Relaxed surfaces of AgGaTeSe (Cc)

Miller indices refer to the conventional cell with roughly a = 8.7 Å, b = 8.7 Å, c = 7.2 Å, beta = 127.3°. A slab's termination, or an adsorbate's site, needn't be the most stable one. Unless it was free, the lattice is the bulk crystal's, which may come from another functional.

A (010) slab (6 Ag, 6 Ga, 6 Se and 6 Te atoms), relaxed in r2SCAN+rVV10:
24
Lattice="7.1088 0 0 -1.9806 7.0304 0 0 0 25.4753" pbc="T T F"
Te 3.307 6.864 6.658
Se 0.84 3.674 7.486
Ag 0.194 1.11 7.935
Ga 2.959 4.728 7.929
Ag 4.606 0.672 9.185
Se 4.451 3.469 9.307
Ga -0.383 4.35 9.447
Te -0.083 6.949 9.694
Ag 3.312 4.519 11.464
Te 0.758 3.463 11.642
Se 5.495 0.127 11.663
Ga 0.711 0.846 11.831
Ga 4.265 0.846 13.644
Se 1.941 0.127 13.812
Te 4.312 3.463 13.834
Ag -0.242 4.519 14.011
Te 3.471 6.949 15.781
Ga 3.171 4.35 16.028
Se 0.896 3.469 16.168
Ag 1.051 0.672 16.29
Ag 3.749 1.11 17.54
Ga -0.595 4.728 17.546
Se 4.394 3.674 17.989
Te -0.248 6.864 18.817

A (010) slab (6 Ag, 6 Ga, 6 Se and 6 Te atoms), relaxed in r2SCAN+rVV10:
24
Lattice="7.1088 0 0 -1.9806 7.0304 0 0 0 25.551" pbc="T T F"
Se 4.479 3.526 6.804
Te -0.36 7.009 7.325
Ga -0.857 4.511 7.88
Ag 4.042 1.287 7.997
Ag 3.579 4.312 9.109
Te 0.884 3.488 9.48
Ga 0.66 0.863 9.573
Se 3.512 7.004 9.725
Se 1.901 0.083 11.535
Ga 4.227 0.777 11.651
Te 4.331 3.405 11.688
Ag -0.226 4.484 11.829
Ag 0.764 0.969 13.722
Ga 3.237 4.293 13.9
Te 3.341 6.921 13.863
Se 0.91 3.598 14.016
Se 4.502 3.489 15.826
Ga -0.33 4.379 15.978
Te -0.107 7.003 16.071
Ag 4.569 0.797 16.442
Ag 3.052 4.802 17.554
Ga 0.133 0.996 17.671
Te 0.63 3.493 18.225
Se 5.47 0.011 18.747

A (11-1) slab (6 Ag, 6 Ga, 6 Se and 6 Te atoms), relaxed in r2SCAN+rVV10 with the first 10 atoms held:
24
Lattice="6.1556 0 0 -2.9611 6.4627 0 0 0 29.9892" pbc="T T F"
Te -1.449 5.146 11.849
Ag -0.167 0.725 12.67
Te 1.692 2.675 13.323
Ag 0.026 4.723 14.157
Se 4.598 0.227 14.855
Ga 3.181 2.124 15.395
Se -1.686 4.078 16.056
Ga 3.121 6.006 16.657
Te 1.517 1.506 17.319
Ag -0.163 3.548 18.141
Te -0.812 6.442 7.508
Ag 3.279 5.006 8.21
Ag 0.314 1.345 8.997
Se 1.499 3.772 9.438
Ga 0.112 5.798 9.829
Se 4.439 1.238 10.595
Ga 3.108 3.198 11.183
Te 1.707 5.497 18.794
Ag 2.827 0.919 19.698
Se 4.488 2.961 20.231
Ga 3.168 4.962 20.901
Ga 0.297 2.481 21.464
Se 1.299 0.351 21.742
Te 1.487 4.303 22.76

A (20-1) slab (6 Ag, 6 Ga, 6 Se and 6 Te atoms), relaxed in r2SCAN+rVV10 with the first 8 atoms held:
24
Lattice="7.2091 0 0 -1.9491 6.9406 0 0 0 25.5038" pbc="T T F"
Te 0.81 3.591 11.549
Ga 0.975 6.196 11.58
Ag 5.447 2.583 11.78
Se 3.298 6.895 11.759
Te 1.633 0.022 13.724
Ga 4.429 6.098 13.755
Se 4.384 3.673 13.933
Ag 1.908 2.771 13.955
Te 5.547 0.049 6.702
Se 0.838 3.289 7.444
Ga 5.947 2.218 7.881
Ag 1.473 5.883 7.97
Ag 4.336 6.47 9.3
Ga 1.971 2.551 9.426
Te 4.379 3.571 9.418
Se 1.777 0.132 9.628
Te 5.207 0.232 15.818
Ga 5.521 2.836 15.929
Se 0.615 3.676 16.097
Ag 0.553 6.443 16.344
Ga 2.017 2.383 17.536
Ag 4.996 6.097 17.597
Te 4.318 3.462 18.16
Se 1.704 0.397 18.658

A (110) slab (6 Ag, 6 Ga, 6 Se and 6 Te atoms), relaxed in r2SCAN+rVV10 with the first 10 atoms held:
24
Lattice="6.1556 0 0 -2.9658 6.5708 0 0 0 29.6139" pbc="T T F"
Te 4.706 2.373 11.653
Ag 0.026 0.217 12.58
Se 1.504 4.849 13.095
Ag 3.027 2.82 13.808
Se 1.637 0.725 14.604
Ga 0.155 5.417 15.033
Te -1.27 3.357 15.793
Ga 0.22 1.326 16.483
Te 1.745 5.953 17.034
Ag 3.221 3.797 17.961
Se 4.097 1.25 7.452
Ag -0.075 2.56 8.117
Ag 2.76 6.266 8.714
Se 1.75 3.799 9.258
Ga 3.208 1.819 9.57
Te -1.258 6.362 10.394
Ga 0.217 4.307 11.093
Se 1.473 1.875 18.481
Ag 3.206 0.054 19.249
Se -1.177 4.408 19.843
Ga 0.134 2.393 20.457
Ga 3.018 4.79 21.084
Te 4.806 0.474 21.436
Te 1.833 2.939 22.333

A (22-3) slab (10 Ag, 10 Ga, 10 Se and 10 Te atoms), relaxed in r2SCAN+rVV10 with the first 8 atoms held:
40
Lattice="6.1556 0 0 0.2379 16.671 0 0 0 23.0953" pbc="T T F"
Te 1.517 3.406 11.441
Ga 6.082 1.335 11.46
Ag 5.993 5.604 11.548
Te 1.696 7.661 11.524
Ga 0.225 13.925 11.542
Se 1.513 15.988 11.525
Ag 6.187 9.869 11.64
Se 1.641 11.956 11.654
Te 1.896 15.545 6.741
Te 1.947 3.264 7.046
Se 1.556 11.515 7.09
Se 1.705 7.596 7.431
Ga 0.681 13.644 7.778
Ag 0.517 1.083 7.911
Ag 0.465 5.298 7.989
Ga 0.576 9.579 8.014
Ag 2.911 16.12 9.249
Ga 3.125 3.319 9.289
Ag 2.936 11.89 9.348
Se 4.476 5.402 9.42
Ga 3.157 7.387 9.358
Te 4.597 9.617 9.38
Te 4.866 13.902 9.397
Se 4.598 1.358 9.524
Te 4.62 1.441 13.646
Se 4.443 9.87 13.597
Te 4.742 13.974 13.601
Se 4.486 5.718 13.705
Ga 3.194 7.834 13.671
Ga 3.064 11.932 13.721
Ag 2.809 16.01 13.831
Ag 2.857 3.581 13.855
Ga 0.316 5.64 14.965
Ag 0.381 10.065 15.058
Ga 0.463 1.572 15.231
Ag 0.763 14.354 15.277
Te 1.624 7.682 15.767
Se 1.252 3.72 15.968
Te 1.964 12.013 16.005
Se 1.834 16.527 16.207

A (221) slab (10 Ag, 10 Ga, 10 Se and 10 Te atoms), relaxed in r2SCAN+rVV10 with the first 8 atoms held:
40
Lattice="6.1556 0 0 0.2194 17.0056 0 0 0 22.915" pbc="T T F"
Ga 3.116 0.919 11.369
Se 1.499 7.227 11.431
Te 1.736 11.567 11.358
Te 1.911 15.73 11.439
Ag 3.023 5.076 11.465
Ga 3.4 13.585 11.45
Se 1.632 2.837 11.557
Ag 3.212 9.228 11.555
Te 1.688 16.117 6.698
Te 1.698 3.217 6.966
Se 1.287 11.781 7.155
Se 1.543 7.251 7.445
Ga 2.698 0.972 7.801
Ag 2.544 9.677 7.816
Ag 2.664 13.861 7.911
Ga 2.758 5.314 7.998
Ag 0.416 15.653 9.097
Ga 0.17 11.729 9.194
Ag 0.227 2.754 9.308
Te 4.824 9.517 9.308
Se 4.485 0.858 9.356
Te 4.859 5.164 9.382
Ga 0.137 7.407 9.407
Se 4.807 13.637 9.464
Ga 0.1 7.132 13.435
Te 4.669 0.787 13.486
Te 4.864 4.961 13.534
Se 4.986 9.26 13.507
Se 4.699 13.614 13.519
Ga 0.237 2.773 13.622
Ag 0.256 11.596 13.698
Ag 0.534 15.66 13.832
Ga 3.001 9.233 14.744
Ag 2.635 4.736 15.041
Ga 2.871 13.568 15.028
Ag 2.431 0.473 15.106
Te 1.622 7.243 15.564
Se 1.275 2.709 15.704
Te 1.97 11.292 15.881
Se 1.767 15.256 16.095
